Relaxed structures: Pa-3 SrN2O6(100) on I-4 Cu2ZnSnS4(001)

1 cell of SrN2O6(100) on 2 of Cu2ZnSnS4(001), with [001] along [110]; the film is strained by −0.7% and −0.7% in the plane and +1.9% along its normal. The learned potential PET-MAD placed the film on the substrate, for up to three pairs of terminations. DFT then relaxed up to 6 Å on each side of the interface, with the rest of the substrate held and the rest of the film rigid, and the same atoms of each slab alone.

The interface (20 Cu, 20 N, 60 O, 40 S, 10 Sn, 10 Sr and 10 Zn atoms), relaxed in r2SCAN+rVV10:
170
Lattice="5.3958 5.3958 0 -5.3958 5.3958 0 0 0 60.48" pbc="T T F"
Cu 2.668 2.717 6.674
Zn 0.033 10.752 6.846
S -1.291 3.991 7.234
S 1.276 6.786 7.229
S 1.306 1.464 7.629
S -1.312 9.31 7.625
Cu -0.228 2.874 8.846
Sn -2.445 5.202 8.821
Sn 2.458 5.595 8.811
Cu 0.237 7.917 8.843
S -1.304 1.371 10.217
S 1.247 4.002 10.215
S -1.238 6.794 10.221
S 1.303 9.428 10.213
Zn -2.701 2.701 11.524
Zn 2.698 2.699 11.495
Cu 0.001 5.392 11.538
Cu 5.391 5.397 11.507
S -1.393 4.125 12.814
S 4.003 4.125 12.814
S -4.003 6.666 12.814
S 1.393 6.666 12.814
Sn 0 2.698 14.206
Cu -2.698 5.396 14.206
Cu 2.698 5.396 14.206
Sn 0 8.094 14.206
S -3.968 4.091 15.599
S 1.427 4.091 15.599
S -1.427 6.701 15.599
S 3.968 6.701 15.599
Zn 0 0 16.898
Cu -2.698 2.698 16.898
Cu 2.698 2.698 16.898
Zn 0 5.396 16.898
S 1.305 1.427 18.198
S -1.305 3.968 18.198
S 1.305 6.823 18.198
S -1.305 9.364 18.198
Cu 0 2.698 19.591
Sn -2.698 5.396 19.591
Sn 2.698 5.396 19.591
Cu 0 8.094 19.591
S -1.27 1.393 20.983
S 1.27 4.003 20.983
S -1.27 6.789 20.983
S 1.27 9.399 20.983
Cu 0 0 22.283
Zn -2.698 2.698 22.283
Zn 2.698 2.698 22.283
Cu 0 5.396 22.283
S -1.393 4.125 23.583
S 4.003 4.125 23.583
S -4.003 6.666 23.583
S 1.393 6.666 23.583
Sn 0 2.698 24.975
Cu -2.698 5.396 24.975
Cu 2.698 5.396 24.975
Sn 0 8.094 24.975
S -3.968 4.091 26.368
S 1.427 4.091 26.368
S -1.427 6.701 26.368
S 3.968 6.701 26.368
Cu -2.694 2.701 27.686
Cu 2.688 2.692 27.656
Zn 0.004 5.395 27.691
Zn 5.386 5.389 27.668
S 1.198 1.536 28.943
S -1.237 9.27 28.944
S -1.379 4.034 29.013
S 1.365 6.778 29.006
Sn 2.754 5.263 30.349
Sn -2.796 5.561 30.359
Cu -0.009 7.95 30.432
Cu -0.082 2.814 30.49
S 1.263 9.426 31.735
S -1.08 1.099 31.767
S 1.47 3.89 31.875
Cu -0.052 5.364 31.939
S -1.488 6.923 31.861
Zn -2.284 2.886 32.085
O -2.036 3.503 34.054
O 0.027 2.819 34.279
N -1.012 3.243 34.776
O -0.016 5.729 34.868
O -0.031 7.901 34.914
N 0.546 6.818 35.094
O 1.746 6.811 35.528
Sr 1.775 4.117 35.852
O 4.415 4.838 35.891
O -3.191 6.856 35.903
O -1.115 3.478 35.997
Sr -3.71 4.151 35.955
N 4.392 5.344 37.039
N -2.53 6.841 36.972
O -2.287 5.756 37.541
O -2.132 7.916 37.476
O 0.072 0.246 37.609
O 3.302 5.532 37.619
O 0.467 5.221 37.927
O -2.618 2.929 38.132
O 0.619 8.176 38.068
O 0.57 3.068 38.153
N 0.165 4.179 38.552
N 1.715 7.872 38.601
O -0.549 4.25 39.581
O 1.737 7.116 39.599
Sr -0.966 1.474 39.761
Sr -0.966 6.867 39.759
O -3.643 6.529 39.912
O -1.326 9.464 39.941
N 3.393 4.194 40.994
N -3.676 5.841 40.97
O 2.892 3.187 41.545
O 3.205 5.339 41.477
O -2.609 5.411 41.464
O -4.775 5.589 41.527
O -2.075 2.891 41.91
O 0.203 5.903 41.889
O 0.093 2.722 41.964
O 0.513 8.043 41.954
N 0.708 6.904 42.443
N -0.975 3.144 42.465
O -0.946 3.833 43.524
O 1.381 6.76 43.497
Sr -3.66 4.172 43.675
Sr 1.737 4.168 43.674
O 4.415 4.507 43.83
O -3.299 6.966 43.854
N 4.444 5.198 44.887
N -2.622 6.844 44.908
O -5.246 5.449 45.441
O 3.377 5.623 45.39
O -2.432 5.699 45.394
O -2.122 7.852 45.459
O -2.557 2.755 45.825
O 0.58 5.156 45.802
O 0.264 3.002 45.876
O 0.68 8.31 45.872
N 0.077 4.15 46.354
N 1.744 7.889 46.388
O -0.596 4.272 47.409
O 1.713 7.193 47.446
Sr -0.966 1.474 47.59
Sr -0.966 6.867 47.588
O -3.643 6.529 47.741
O -1.326 9.464 47.77
N 3.387 4.133 48.819
N -3.642 5.826 48.777
O 3.07 5.244 49.288
O -4.724 5.459 49.284
O -2.56 5.497 49.305
O 3.016 3.083 49.385
O -2.044 2.737 49.783
O 0.116 2.86 49.775
O 0.296 5.792 49.833
O 0.387 7.95 49.817
N -0.974 3.086 50.335
N 0.631 6.867 50.379
Sr -3.722 4.224 51.447
O -1.007 3.656 51.452
Sr 1.775 4.139 51.476
O 1.228 6.848 51.483
O -3.671 6.858 51.729
O -0.969 9.666 51.704
N 4.417 4.886 52.832
N -2.925 6.846 52.769
O -2.405 5.777 53.118
O 3.348 5.359 53.234
O -2.744 7.91 53.373
O 0.083 10.381 53.452

The strained slab of Pa-3 SrN2O6(100) alone (20 N, 60 O and 10 Sr atoms), relaxed in r2SCAN+rVV10:
90
Lattice="5.3958 5.3958 0 -5.3958 5.3958 0 0 0 33.6" pbc="T T F"
O -2.128 3.241 7.106
O 0.723 5.786 7.114
O 0.016 2.932 7.339
O 0.407 7.928 7.364
N -1.062 3.421 7.709
N 0.904 6.851 7.722
O -1.081 4.141 8.773
O 1.629 6.829 8.781
Sr -3.723 4.101 9.03
Sr 1.588 4.183 9.021
O 4.359 4.633 9.045
O -3.29 6.86 9.035
N 4.332 5.231 10.149
N -2.675 6.844 10.133
O 0.006 0.189 10.694
O 3.245 5.475 10.711
O -2.418 5.759 10.689
O -2.323 7.918 10.667
O -2.695 2.855 11.138
O 0.342 5.224 11.121
O 0.287 3.052 11.153
O 0.533 8.186 11.173
N -0.029 4.154 11.654
N 1.634 7.861 11.665
O -0.718 4.187 12.701
O 1.673 7.14 12.687
Sr -1.071 1.457 12.868
Sr -1.071 6.85 12.866
O 3.964 4.051 13.048
O -3.749 6.512 13.019
N 3.287 4.177 14.101
N -3.782 5.823 14.077
O 3.099 5.322 14.584
O -2.715 5.394 14.571
O -4.881 5.572 14.634
O 2.787 3.169 14.652
O -2.181 2.874 15.017
O 0.097 5.886 14.995
O -0.013 2.705 15.07
O 0.408 8.025 15.061
N 0.602 6.887 15.55
N -1.08 3.127 15.572
O -1.051 3.816 16.63
O 1.275 6.743 16.604
Sr -3.766 4.155 16.782
Sr 1.631 4.15 16.78
O 4.309 4.49 16.937
O -3.405 6.948 16.961
N 4.338 5.181 17.994
N -2.728 6.827 18.015
O -5.352 5.432 18.548
O 3.271 5.605 18.497
O -2.538 5.682 18.501
O -2.228 7.835 18.566
O -2.663 2.738 18.932
O 0.474 5.138 18.909
O 0.158 2.985 18.983
O 0.574 8.293 18.979
N -0.028 4.133 19.46
N 1.638 7.871 19.494
O -0.702 4.255 20.516
O 1.607 7.176 20.552
Sr -1.071 1.457 20.697
Sr -1.071 6.85 20.695
O -3.749 6.512 20.848
O 3.964 4.051 20.877
N 3.282 4.116 21.926
N -3.748 5.809 21.884
O 2.964 5.226 22.395
O -4.83 5.442 22.39
O -2.666 5.48 22.412
O 2.91 3.066 22.492
O -2.15 2.719 22.89
O 0.01 2.842 22.882
O 0.191 5.775 22.94
O 0.281 7.933 22.924
N -1.08 3.068 23.442
N 0.526 6.85 23.486
O -1.113 3.639 24.559
Sr 1.669 4.122 24.583
Sr -3.828 4.207 24.554
O 1.122 6.831 24.59
O -3.777 6.84 24.836
O -1.074 9.649 24.811
N 4.311 4.869 25.939
N -3.03 6.829 25.875
O -2.511 5.76 26.224
O 3.242 5.341 26.34
O -2.85 7.893 26.479
O -0.023 10.364 26.559

The interface (20 Cu, 20 N, 60 O, 40 S, 10 Sn, 10 Sr and 10 Zn atoms), relaxed in r2SCAN+rVV10:
170
Lattice="5.3958 5.3958 0 -5.3958 5.3958 0 0 0 61.44" pbc="T T F"
Sn -2.011 4.812 6.835
Cu -0.123 2.827 7.754
S 1.45 4.235 7.953
S 3.944 6.588 7.954
S -1.204 6.821 8.036
S -4.053 4.078 8.054
Zn 2.673 2.724 9.125
Cu 0.039 0.102 9.225
Zn 2.616 7.963 9.209
Cu -0.026 5.345 9.287
S -1.45 4.073 10.64
S 4.023 4.155 10.57
S -3.949 6.685 10.625
S 1.371 6.588 10.659
Sn 0.007 2.693 11.967
Cu -2.689 5.389 12.009
Cu 2.738 5.356 12.002
Sn -0.009 8.102 11.95
S -3.968 4.091 13.4
S 1.427 4.091 13.4
S -1.427 6.701 13.4
S 3.968 6.701 13.4
Zn 0 0 14.7
Cu -2.698 2.698 14.7
Cu 2.698 2.698 14.7
Zn 0 5.396 14.7
S 1.305 1.427 16
S -1.305 3.968 16
S 1.305 6.823 16
S -1.305 9.364 16
Cu 0 2.698 17.393
Sn -2.698 5.396 17.393
Sn 2.698 5.396 17.393
Cu 0 8.094 17.393
S -1.27 1.393 18.785
S 1.27 4.003 18.785
S -1.27 6.789 18.785
S 1.27 9.399 18.785
Cu 0 0 20.085
Zn -2.698 2.698 20.085
Zn 2.698 2.698 20.085
Cu 0 5.396 20.085
S -1.393 4.125 21.385
S 4.003 4.125 21.385
S -4.003 6.666 21.385
S 1.393 6.666 21.385
Sn 0 2.698 22.777
Cu -2.698 5.396 22.777
Cu 2.698 5.396 22.777
Sn 0 8.094 22.777
S -3.968 4.091 24.17
S 1.427 4.091 24.17
S -1.427 6.701 24.17
S 3.968 6.701 24.17
Zn 0 0 25.469
Cu -2.698 2.698 25.469
Cu 2.698 2.698 25.469
Zn 0 5.396 25.469
S 1.305 1.427 26.769
S -1.305 3.968 26.769
S 1.305 6.823 26.769
S -1.305 9.364 26.769
Cu -0.006 2.691 28.06
Sn 2.698 5.403 28.132
Cu 0.027 8.117 28.204
Sn -2.69 5.399 28.262
S -1.235 1.414 29.441
S 1.233 3.991 29.412
S -1.186 6.821 29.658
S 1.251 9.357 29.709
Zn 2.727 2.853 30.787
Cu 0.12 5.337 30.934
Cu 5.236 5.364 30.872
Zn 2.749 7.926 30.899
S 1.215 1.532 32.022
S -1.385 4.067 32.171
S 3.494 4.637 32.174
S 1.912 6.114 32.188
Cu -2.716 5.603 32.864
Sn 0.681 3.515 33.461
O -3.624 3.844 34.914
O -0.499 1.206 35.096
O -3.053 5.941 35.092
O 2.764 6.3 35.425
N -3.593 4.907 35.553
N 3.829 6.875 35.677
O -1.549 2.4 36.57
O -4.12 4.958 36.71
Sr 1.127 2.259 36.889
O 0.644 4.993 36.949
Sr 1.151 7.675 36.928
O -1.59 8.135 36.936
N 0.036 4.965 38.046
N -1.567 8.757 38.029
O 2.756 3.721 38.565
O -0.211 3.87 38.595
O -0.322 6.037 38.592
O -0.478 9.002 38.588
O 0.063 0.989 38.988
O -2.979 3.359 39.014
O 2.513 6.587 39.009
O -3.162 6.361 39.074
N -4.271 6.017 39.541
N 2.808 7.688 39.533
O -1.9 2.315 40.581
O -4.322 5.303 40.566
Sr -1.566 4.991 40.758
Sr 3.83 4.994 40.76
O 1.111 4.653 40.911
O -1.206 7.589 40.94
N 1.145 3.965 41.969
N -0.529 7.714 41.993
O 0.078 3.535 42.463
O 2.244 3.713 42.526
O -0.028 6.706 42.544
O -0.341 8.859 42.476
O -0.456 1.015 42.909
O -2.735 4.027 42.887
O -3.045 6.167 42.953
O 2.771 6.242 42.963
N -3.239 5.028 43.442
N 3.839 6.664 43.464
O -1.586 1.957 44.523
O -3.913 4.884 44.496
Sr 1.128 2.296 44.674
Sr 1.127 7.687 44.672
O -1.551 8.027 44.829
O 0.768 5.09 44.853
N 0.09 4.968 45.907
N -1.58 8.718 45.886
O 2.714 3.573 46.44
O -0.1 3.824 46.393
O -0.512 9.143 46.389
O -0.41 5.976 46.458
O 0.025 0.879 46.824
O -3.112 3.28 46.801
O -3.212 6.435 46.871
O 2.6 6.522 46.875
N -4.276 6.013 47.387
N 2.787 7.67 47.352
O -1.935 2.396 48.408
O -4.244 5.318 48.445
Sr -1.566 4.991 48.587
Sr 3.83 4.994 48.589
O 1.111 4.653 48.74
O -1.206 7.589 48.769
N 1.11 3.95 49.776
N -0.523 7.653 49.818
O 0.028 3.621 50.304
O 2.192 3.583 50.283
O -0.206 8.764 50.287
O -0.152 6.603 50.384
O -0.488 0.861 50.782
O -2.828 3.916 50.832
O -2.918 6.074 50.816
O 2.748 6.379 50.774
N 3.838 6.605 51.334
N -3.163 4.991 51.378
Sr 1.19 2.348 52.446
O -1.525 1.781 52.451
O -3.76 4.972 52.482
Sr 1.089 7.659 52.475
O 1.139 4.982 52.728
O -1.563 7.79 52.703
N 0.393 4.97 53.768
N -1.553 8.406 53.831
O -0.126 3.901 54.117
O -0.484 8.879 54.233
O 0.212 6.035 54.372
O 2.781 3.11 54.451
